Relaxed crystal structures

NiPt4 (C2/m), relaxed in r2SCAN:
{"group": "C2/m", "cell": {"a": 4.77, "b": 13.79, "c": 6.675, "beta": 90.11}, "sites": [["Pt", "4g", 0, 0.1025, 0], ["Ni", "4g", 0, 0.2998, 0], ["Ni", "2b", 0, 0.5, 0], ["Pt", "4i", 0.1665, 0, 0.3257], ["Pt", "8j", 0.1713, 0.2024, 0.3218], ["Pt", "8j", 0.1617, 0.4004, 0.3221]]}

NiPt3 (P-1), relaxed in r2SCAN:
{"group": "P-1", "cell": {"a": 7.274, "b": 7.274, "c": 6.623, "alpha": 90.01, "beta": 90.03, "gamma": 98.19}, "sites": [["Pt", "2i", 0.192, 0.064, -0.0007], ["Ni", "2i", 0.5628, 0.189, 0.0003], ["Ni", "2i", 0.9374, 0.3143, -0.001], ["Ni", "2i", 0.3132, 0.4388, 0.0001], ["Pt", "2i", 0.9779, 0.1068, 0.3259], ["Pt", "2i", 0.3575, 0.2345, 0.3214], ["Pt", "2i", 0.7295, 0.3547, 0.3131], ["Pt", "2i", 0.1051, 0.4782, 0.3134], ["Pt", "2i", 0.4806, 0.6048, 0.3137], ["Pt", "2i", 0.8549, 0.7249, 0.3225], ["Pt", "2i", 0.2286, 0.8494, 0.3217], ["Pt", "2i", 0.5984, 0.9797, 0.3227]]}

Ni2Pt3 (P-1), relaxed in r2SCAN:
{"group": "P-1", "cell": {"a": 7.153, "b": 7.156, "c": 10.994, "alpha": 95.28, "beta": 95.74, "gamma": 98.05}, "sites": [["Pt", "1a", 0, 0, 0], ["Pt", "1e", 0.5, 0.5, 0], ["Pt", "2i", 0.3746, 0.1243, -0.0002], ["Ni", "2i", 0.7483, 0.2408, -0.0017], ["Ni", "2i", 0.1246, 0.3649, -0.0006], ["Ni", "2i", 0.1974, 0.1996, 0.1927], ["Ni", "2i", 0.574, 0.3216, 0.1926], ["Pt", "2i", 0.9389, 0.4448, 0.1803], ["Pt", "2i", 0.3165, 0.5785, 0.1877], ["Ni", "2i", 0.7003, 0.7008, 0.1925], ["Ni", "2i", 0.0707, 0.8242, 0.1912], ["Ni", "2i", 0.4459, 0.9479, 0.1929], ["Ni", "2i", 0.8222, 0.0749, 0.1928], ["Pt", "2i", 0.3973, 0.3961, 0.3897], ["Pt", "2i", 0.7702, 0.5232, 0.3875], ["Pt", "2i", 0.1473, 0.651, 0.3936], ["Pt", "2i", 0.525, 0.776, 0.3914], ["Pt", "2i", 0.8972, 0.8977, 0.3852], ["Pt", "2i", 0.272, 0.0227, 0.3848], ["Pt", "2i", 0.6472, 0.1472, 0.3837], ["Pt", "2i", 0.0228, 0.271, 0.3885]]}

Ni3Pt5 (P-1), relaxed in r2SCAN:
{"group": "P-1", "cell": {"a": 7.166, "b": 7.18, "c": 8.859, "alpha": 83.43, "beta": 83.55, "gamma": 98.16}, "sites": [["Ni", "2i", 0.0593, 0.0624, 0.1125], ["Pt", "2i", 0.4357, 0.1896, 0.1015], ["Pt", "2i", 0.8277, 0.3118, 0.1025], ["Ni", "2i", 0.1861, 0.433, 0.1139], ["Ni", "2i", 0.5657, 0.5557, 0.1164], ["Ni", "2i", 0.9256, 0.6913, 0.1206], ["Ni", "2i", 0.3112, 0.8237, 0.1198], ["Ni", "2i", 0.6995, 0.9412, 0.1213], ["Pt", "2i", 0.1882, 0.1893, 0.3627], ["Pt", "2i", 0.5643, 0.3149, 0.3648], ["Pt", "2i", 0.9409, 0.4412, 0.363], ["Pt", "2i", 0.316, 0.5655, 0.3551], ["Pt", "2i", 0.6883, 0.6889, 0.3595], ["Pt", "2i", 0.0645, 0.8138, 0.3575], ["Pt", "2i", 0.4396, 0.9379, 0.3611], ["Pt", "2i", 0.8149, 0.0624, 0.3643]]}
